Relaxed structures from a DFT study of atomic C adsorbed on Co/Si-terminated CoSi(100) precovered with 12.8 Si per nm²

They can include metastable forms and reference structures, such as a clean host or a free molecule. Learned potentials proposed many of the starting structures, and made any amorphous part.

A slab (CCo48Si63), relaxed in rev-vdW-DF2 with the first 48 atoms held:
112
Lattice="12.4992 0 0 -3.1248 9.3744 0 0 0 22.5" pbc="T T F"
Co 0 2.219 6
Co 6.25 2.219 6
Co 3.125 5.344 6
Co 9.374 5.344 6
Co 0 8.469 6
Co 6.25 8.469 6
Si 0.983 0 6.055
Si 7.232 0 6.055
Si 4.107 3.125 6.055
Si 10.357 3.125 6.055
Si 0.983 6.25 6.055
Si 7.232 6.25 6.055
Si 4.687 0.58 6.874
Si 10.937 0.58 6.874
Co 2.468 1.562 6.929
Co 8.718 1.562 6.929
Si 1.562 3.704 6.874
Si 7.812 3.704 6.874
Co -0.657 4.687 6.929
Co 5.593 4.687 6.929
Si -1.562 6.829 6.874
Si 4.687 6.829 6.874
Co 2.468 7.812 6.929
Co 8.718 7.812 6.929
Co 4.687 2.468 8.21
Co 10.937 2.468 8.21
Co 1.562 5.593 8.21
Co 7.812 5.593 8.21
Co -1.562 8.718 8.21
Co 4.687 8.718 8.21
Si 0.58 1.562 8.264
Si 6.829 1.562 8.264
Si 3.704 4.687 8.264
Si 9.954 4.687 8.264
Si 0.58 7.812 8.264
Si 6.829 7.812 8.264
Co 5.344 0 9.139
Co 11.594 0 9.139
Si 3.125 0.983 9.084
Si 9.374 0.983 9.084
Co 2.219 3.125 9.139
Co 8.469 3.125 9.139
Si 0 4.107 9.084
Si 6.25 4.107 9.084
Co -0.906 6.25 9.139
Co 5.344 6.25 9.139
Si 3.125 7.232 9.084
Si 9.374 7.232 9.084
Co 0.021 2.207 10.416
Co 6.235 2.22 10.427
Co 3.147 5.337 10.426
Co 9.381 5.364 10.418
Co -0.007 8.466 10.437
Co 6.28 8.46 10.418
Si 7.242 0 10.455
Si 4.104 3.13 10.518
Si 10.366 3.142 10.458
Si 0.985 6.24 10.479
Si 7.24 6.265 10.496
Si -2.143 9.359 10.512
Si 4.705 0.596 11.274
Si 10.953 0.572 11.286
Co 8.709 1.573 11.293
Si 1.576 3.687 11.299
Si 7.798 3.698 11.278
Co -0.649 4.687 11.329
Si -1.568 6.828 11.321
Si 4.714 6.814 11.288
Co 2.46 7.813 11.311
Co 2.472 1.56 11.391
Co 5.571 4.695 11.392
Co 8.718 7.827 11.434
Co 10.955 2.465 12.549
Co 4.717 8.696 12.545
Co 1.606 5.545 12.59
Co 7.842 5.524 12.605
Si 0.542 1.561 12.74
Co 4.714 2.452 12.748
Co -1.578 8.678 12.737
Si 6.862 1.522 12.773
Si 9.991 4.656 12.785
Si 0.606 7.74 12.785
Si 6.829 7.814 12.803
Si 3.728 4.683 12.854
Si 3.203 0.802 13.418
Si 9.402 0.95 13.385
Si 3.178 7.183 13.399
Co 8.478 3.056 13.506
Si 0.026 4.02 13.504
Si 6.299 4.025 13.518
Co -0.88 6.17 13.519
Co 2.251 9.303 13.488
Co 2.201 3.079 13.64
Si 9.377 7.119 13.635
Co 11.557 0.007 13.675
Co 5.394 6.212 13.715
Si 7.742 5.848 14.955
C 2.524 1.511 15.092
Si -1.56 9.177 15.119
Si 4.235 2.367 15.202
Si 6.042 0.869 15.511
Si 8.317 1.812 15.523
Si 9.148 4.03 15.517
Si -0.239 7.177 15.476
Si 2.1 8.03 15.523
Si 10.018 0.011 15.558
Si 1.035 2.859 15.648
Si -0.998 4.884 15.569
Si 3.94 6.383 15.6
Si 2.972 4.227 15.733
Si 12.155 0.82 15.939
Si 6.116 7.159 15.95

A slab (CCo48Si63), relaxed in rev-vdW-DF2 with the first 48 atoms held:
112
Lattice="12.4992 0 0 -3.1248 9.3744 0 0 0 22.5" pbc="T T F"
Co 0 2.219 6
Co 6.25 2.219 6
Co 3.125 5.344 6
Co 9.374 5.344 6
Co 0 8.469 6
Co 6.25 8.469 6
Si 0.983 0 6.055
Si 7.232 0 6.055
Si 4.107 3.125 6.055
Si 10.357 3.125 6.055
Si 0.983 6.25 6.055
Si 7.232 6.25 6.055
Si 4.687 0.58 6.874
Si 10.937 0.58 6.874
Co 2.468 1.562 6.929
Co 8.718 1.562 6.929
Si 1.562 3.704 6.874
Si 7.812 3.704 6.874
Co -0.657 4.687 6.929
Co 5.593 4.687 6.929
Si -1.562 6.829 6.874
Si 4.687 6.829 6.874
Co 2.468 7.812 6.929
Co 8.718 7.812 6.929
Co 4.687 2.468 8.21
Co 10.937 2.468 8.21
Co 1.562 5.593 8.21
Co 7.812 5.593 8.21
Co -1.562 8.718 8.21
Co 4.687 8.718 8.21
Si 0.58 1.562 8.264
Si 6.829 1.562 8.264
Si 3.704 4.687 8.264
Si 9.954 4.687 8.264
Si 0.58 7.812 8.264
Si 6.829 7.812 8.264
Co 5.344 0 9.139
Co 11.594 0 9.139
Si 3.125 0.983 9.084
Si 9.374 0.983 9.084
Co 2.219 3.125 9.139
Co 8.469 3.125 9.139
Si 0 4.107 9.084
Si 6.25 4.107 9.084
Co -0.906 6.25 9.139
Co 5.344 6.25 9.139
Si 3.125 7.232 9.084
Si 9.374 7.232 9.084
Co 0.022 2.203 10.417
Co 6.233 2.226 10.437
Co 3.159 5.343 10.415
Co 9.38 5.346 10.406
Si 0.993 6.264 10.447
Co -0.009 8.481 10.426
Co 6.276 8.464 10.419
Si 7.238 0.011 10.462
Si 4.111 3.136 10.525
Si 10.365 3.118 10.458
Si 7.229 6.246 10.496
Si -2.143 9.37 10.511
Si 4.666 0.59 11.312
Si 10.965 0.559 11.291
Co 8.716 1.572 11.318
Si 1.591 3.693 11.275
Si 7.782 3.678 11.304
Co -0.648 4.686 11.288
Si -1.57 6.811 11.296
Si 4.715 6.814 11.303
Co 2.46 7.844 11.29
Co 2.457 1.558 11.417
Co 5.588 4.684 11.447
Co 8.704 7.799 11.411
Co 1.593 5.596 12.526
Co 10.968 2.444 12.568
Co 7.867 5.498 12.592
Co 4.725 8.729 12.56
Co 4.702 2.412 12.7
Si 10.002 4.636 12.713
Co -1.54 8.631 12.664
Si 0.578 1.546 12.791
Si 6.868 1.554 12.794
Si 3.705 4.701 12.801
Si 0.61 7.777 12.766
Si 6.83 7.8 12.793
Si 9.433 0.915 13.4
Si 0.071 4.039 13.377
Si 3.131 7.217 13.368
Co -0.853 6.132 13.511
Co 2.242 9.322 13.539
Si 3.142 0.897 13.642
Co 2.202 3.112 13.584
Co 8.527 3.062 13.591
Si 9.436 7.13 13.589
Co 5.265 6.316 13.675
Co 8.483 9.328 13.673
Si 6.324 4.096 13.812
Si 8.327 5.487 14.92
Si 4.777 2.651 15.036
Si -1.574 9.041 15.015
C 6.514 5.541 15.136
Si 8.412 1.639 15.537
Si -0.31 7.124 15.525
Si 1.941 8.046 15.493
Si 6.084 0.798 15.621
Si 0.856 3.086 15.558
Si 9.575 3.702 15.625
Si -0.82 4.829 15.551
Si 3.619 6.304 15.578
Si 7.067 9.21 15.551
Si 2.994 3.987 15.678
Si -0.201 0.917 15.832
Si 5.806 7.042 15.875

A slab (CCo48Si63), relaxed in rev-vdW-DF2 with the first 48 atoms held:
112
Lattice="12.4992 0 0 -3.1248 9.3744 0 0 0 22.5" pbc="T T F"
Co 0 2.219 6
Co 6.25 2.219 6
Co 3.125 5.344 6
Co 9.374 5.344 6
Co 0 8.469 6
Co 6.25 8.469 6
Si 0.983 0 6.055
Si 7.232 0 6.055
Si 4.107 3.125 6.055
Si 10.357 3.125 6.055
Si 0.983 6.25 6.055
Si 7.232 6.25 6.055
Si 4.687 0.58 6.874
Si 10.937 0.58 6.874
Co 2.468 1.562 6.929
Co 8.718 1.562 6.929
Si 1.562 3.704 6.874
Si 7.812 3.704 6.874
Co -0.657 4.687 6.929
Co 5.593 4.687 6.929
Si -1.562 6.829 6.874
Si 4.687 6.829 6.874
Co 2.468 7.812 6.929
Co 8.718 7.812 6.929
Co 4.687 2.468 8.21
Co 10.937 2.468 8.21
Co 1.562 5.593 8.21
Co 7.812 5.593 8.21
Co -1.562 8.718 8.21
Co 4.687 8.718 8.21
Si 0.58 1.562 8.264
Si 6.829 1.562 8.264
Si 3.704 4.687 8.264
Si 9.954 4.687 8.264
Si 0.58 7.812 8.264
Si 6.829 7.812 8.264
Co 5.344 0 9.139
Co 11.594 0 9.139
Si 3.125 0.983 9.084
Si 9.374 0.983 9.084
Co 2.219 3.125 9.139
Co 8.469 3.125 9.139
Si 0 4.107 9.084
Si 6.25 4.107 9.084
Co -0.906 6.25 9.139
Co 5.344 6.25 9.139
Si 3.125 7.232 9.084
Si 9.374 7.232 9.084
Co 0.045 2.226 10.409
Co 6.226 2.222 10.429
Si 10.371 3.15 10.448
Co 3.122 5.324 10.439
Co 9.381 5.359 10.427
Co 0.001 8.466 10.429
Co 6.269 8.46 10.403
Si 0.987 0.008 10.48
Si 7.23 0.004 10.451
Si 4.092 3.116 10.529
Si 0.988 6.237 10.507
Si 7.234 6.245 10.499
Si 4.675 0.581 11.316
Si 10.957 0.578 11.253
Co 8.709 1.571 11.271
Si 1.587 3.698 11.336
Si 7.806 3.689 11.282
Co -0.651 4.713 11.338
Si -1.577 6.812 11.316
Si 4.701 6.82 11.277
Co 2.475 7.801 11.339
Co 2.46 1.544 11.402
Co 5.595 4.684 11.384
Co 8.706 7.806 11.385
Co 10.958 2.46 12.507
Co 4.716 8.723 12.528
Co 7.853 5.503 12.638
Co -1.585 8.644 12.614
Co 4.682 2.432 12.707
Co 1.561 5.596 12.744
Si 0.606 7.846 12.71
Si 0.586 1.532 12.811
Si 6.854 1.539 12.762
Si 3.71 4.697 12.76
Si 10.015 4.681 12.82
Si 6.826 7.824 12.76
Si 9.406 0.929 13.365
Si -0.02 3.992 13.433
Co 8.513 3.026 13.472
Co 5.396 6.261 13.542
Si 3.232 7.185 13.481
Co 2.285 9.312 13.531
Co 8.414 9.356 13.519
Si 6.333 4.023 13.575
Si 9.358 7.187 13.618
Si 3.184 0.88 13.678
Co 2.207 3.061 13.668
Co -0.896 6.354 13.77
Si -1.12 8.505 14.93
Si 7.985 5.851 14.998
Si 4.684 3.215 15.101
Si 0.961 6.33 15.072
Si 5.89 1.093 15.416
Si 8.291 1.772 15.505
Si 0.585 2.724 15.478
Si 9.194 3.919 15.503
Si 10.178 0.112 15.571
Si 0 0.402 15.573
Si 2.176 4.359 15.634
Si -1.019 4.723 15.608
Si 6.306 7.273 15.578
Si 4.268 6.317 15.682
Si 2.457 8.059 15.694
C 3.887 4.575 16.117

A slab (CCo48Si63), relaxed in rev-vdW-DF2 with the first 48 atoms held:
112
Lattice="12.4992 0 0 -3.1248 9.3744 0 0 0 22.5" pbc="T T F"
Co 0 2.219 6
Co 6.25 2.219 6
Co 3.125 5.344 6
Co 9.374 5.344 6
Co 0 8.469 6
Co 6.25 8.469 6
Si 0.983 0 6.055
Si 7.232 0 6.055
Si 4.107 3.125 6.055
Si 10.357 3.125 6.055
Si 0.983 6.25 6.055
Si 7.232 6.25 6.055
Si 4.687 0.58 6.874
Si 10.937 0.58 6.874
Co 2.468 1.562 6.929
Co 8.718 1.562 6.929
Si 1.562 3.704 6.874
Si 7.812 3.704 6.874
Co -0.657 4.687 6.929
Co 5.593 4.687 6.929
Si -1.562 6.829 6.874
Si 4.687 6.829 6.874
Co 2.468 7.812 6.929
Co 8.718 7.812 6.929
Co 4.687 2.468 8.21
Co 10.937 2.468 8.21
Co 1.562 5.593 8.21
Co 7.812 5.593 8.21
Co -1.562 8.718 8.21
Co 4.687 8.718 8.21
Si 0.58 1.562 8.264
Si 6.829 1.562 8.264
Si 3.704 4.687 8.264
Si 9.954 4.687 8.264
Si 0.58 7.812 8.264
Si 6.829 7.812 8.264
Co 5.344 0 9.139
Co 11.594 0 9.139
Si 3.125 0.983 9.084
Si 9.374 0.983 9.084
Co 2.219 3.125 9.139
Co 8.469 3.125 9.139
Si 0 4.107 9.084
Si 6.25 4.107 9.084
Co -0.906 6.25 9.139
Co 5.344 6.25 9.139
Si 3.125 7.232 9.084
Si 9.374 7.232 9.084
Si 7.239 0.004 10.447
Co 0.009 2.215 10.421
Co 6.237 2.233 10.431
Co 3.152 5.332 10.414
Co 9.363 5.347 10.434
Co -0.009 8.489 10.421
Co 6.288 8.461 10.407
Si 0.978 0.006 10.512
Si 4.103 3.121 10.522
Si 10.351 3.132 10.47
Si 7.235 6.228 10.538
Si 0.988 6.26 10.453
Si 4.675 0.571 11.308
Si 10.957 0.577 11.284
Co 8.704 1.566 11.304
Si 1.57 3.704 11.284
Si 7.802 3.697 11.329
Co -0.659 4.694 11.283
Si -1.57 6.82 11.301
Si 4.719 6.798 11.27
Co 2.466 7.813 11.29
Co 2.451 1.573 11.422
Co 5.605 4.665 11.426
Co 8.7 7.795 11.419
Co 1.594 5.597 12.538
Co 4.721 8.678 12.508
Co 10.937 2.485 12.58
Co 4.68 2.389 12.7
Co -1.549 8.659 12.654
Si 6.844 1.518 12.761
Si 0.57 1.576 12.802
Si 3.697 4.665 12.814
Si 9.989 4.662 12.784
Co 7.838 5.497 12.765
Si 0.621 7.806 12.773
Si 6.838 7.773 12.838
Si 9.412 0.848 13.38
Si 0.01 4.08 13.405
Si 3.201 7.149 13.383
Co 11.579 0.009 13.549
Co -0.809 6.186 13.495
Co 2.296 9.26 13.498
Si 3.183 0.922 13.627
Co 8.492 2.962 13.576
Co 2.141 3.151 13.601
Co 5.331 6.197 13.565
Si 9.48 7.207 13.603
Si 6.3 4.023 13.693
Si -1.315 9.052 15.046
Si 4.907 2.722 15.085
Si 8.603 5.935 15.32
Si 6.071 0.732 15.548
Si 6.386 6.785 15.524
Si -0.003 7.17 15.508
Si 2.253 7.904 15.534
Si 7.207 9.096 15.517
Si -0.104 0.882 15.62
Si 8.397 1.247 15.568
Si 0.757 3.186 15.618
Si 9.201 3.38 15.561
Si 3.013 3.977 15.628
Si -0.934 5.084 15.618
Si 4.057 6.177 15.581
C 9.832 4.88 16.249

A slab (CCo48Si63), relaxed in rev-vdW-DF2 with the first 48 atoms held:
112
Lattice="12.4992 0 0 -3.1248 9.3744 0 0 0 22.5" pbc="T T F"
Co 0 2.219 6
Co 6.25 2.219 6
Co 3.125 5.344 6
Co 9.374 5.344 6
Co 0 8.469 6
Co 6.25 8.469 6
Si 0.983 0 6.055
Si 7.232 0 6.055
Si 4.107 3.125 6.055
Si 10.357 3.125 6.055
Si 0.983 6.25 6.055
Si 7.232 6.25 6.055
Si 4.687 0.58 6.874
Si 10.937 0.58 6.874
Co 2.468 1.562 6.929
Co 8.718 1.562 6.929
Si 1.562 3.704 6.874
Si 7.812 3.704 6.874
Co -0.657 4.687 6.929
Co 5.593 4.687 6.929
Si -1.562 6.829 6.874
Si 4.687 6.829 6.874
Co 2.468 7.812 6.929
Co 8.718 7.812 6.929
Co 4.687 2.468 8.21
Co 10.937 2.468 8.21
Co 1.562 5.593 8.21
Co 7.812 5.593 8.21
Co -1.562 8.718 8.21
Co 4.687 8.718 8.21
Si 0.58 1.562 8.264
Si 6.829 1.562 8.264
Si 3.704 4.687 8.264
Si 9.954 4.687 8.264
Si 0.58 7.812 8.264
Si 6.829 7.812 8.264
Co 5.344 0 9.139
Co 11.594 0 9.139
Si 3.125 0.983 9.084
Si 9.374 0.983 9.084
Co 2.219 3.125 9.139
Co 8.469 3.125 9.139
Si 0 4.107 9.084
Si 6.25 4.107 9.084
Co -0.906 6.25 9.139
Co 5.344 6.25 9.139
Si 3.125 7.232 9.084
Si 9.374 7.232 9.084
Co 0.02 2.21 10.411
Co 6.244 2.223 10.429
Co 3.16 5.333 10.436
Co 9.363 5.362 10.424
Co -0.013 8.465 10.427
Co 6.273 8.46 10.42
Si 7.237 0.005 10.457
Si 4.122 3.093 10.461
Si 10.362 3.141 10.454
Si 0.996 6.259 10.473
Si 7.233 6.262 10.515
Si -2.151 9.362 10.506
Si 4.664 0.566 11.304
Si 10.952 0.578 11.286
Co 8.715 1.575 11.294
Si 1.575 3.671 11.282
Si 7.808 3.703 11.3
Co -0.656 4.701 11.293
Si -1.583 6.821 11.308
Si 4.714 6.817 11.32
Co 2.473 7.82 11.335
Co 2.459 1.53 11.376
Co 5.625 4.69 11.393
Co 8.69 7.82 11.433
Co 10.957 2.483 12.543
Si 3.739 4.539 12.598
Co 1.61 5.546 12.564
Co 4.727 8.743 12.554
Co 4.669 2.416 12.658
Co 7.834 5.53 12.671
Co -1.569 8.646 12.666
Si 0.569 1.551 12.769
Si 6.857 1.56 12.767
Si 9.99 4.679 12.78
Si 0.599 7.8 12.763
Si 6.827 7.827 12.835
Si 9.414 0.948 13.404
Si 0.02 4.06 13.388
Co 8.516 3.053 13.511
Co -0.854 6.187 13.525
Si 3.19 7.362 13.489
Co 11.578 0.039 13.632
Si 3.144 0.897 13.641
Co 2.141 3.042 13.564
Si 6.332 4.05 13.631
Si 9.417 7.163 13.65
Co 2.237 9.354 13.554
Co 5.364 6.321 13.742
C 3.245 5.574 14.087
Si 4.745 2.906 14.981
Si 7.903 5.925 15.03
Si -1.473 9.024 15.027
Si 8.369 1.807 15.546
Si 9.194 4.013 15.529
Si -1.001 4.918 15.536
Si 10.203 0.115 15.611
Si 6.022 1.009 15.553
Si 0.839 3.248 15.551
Si 3.008 4.376 15.613
Si -0.166 7.133 15.551
Si -0.114 1.001 15.69
Si 2.113 8.176 15.657
Si 3.977 6.565 15.892
Si 6.21 7.269 15.857
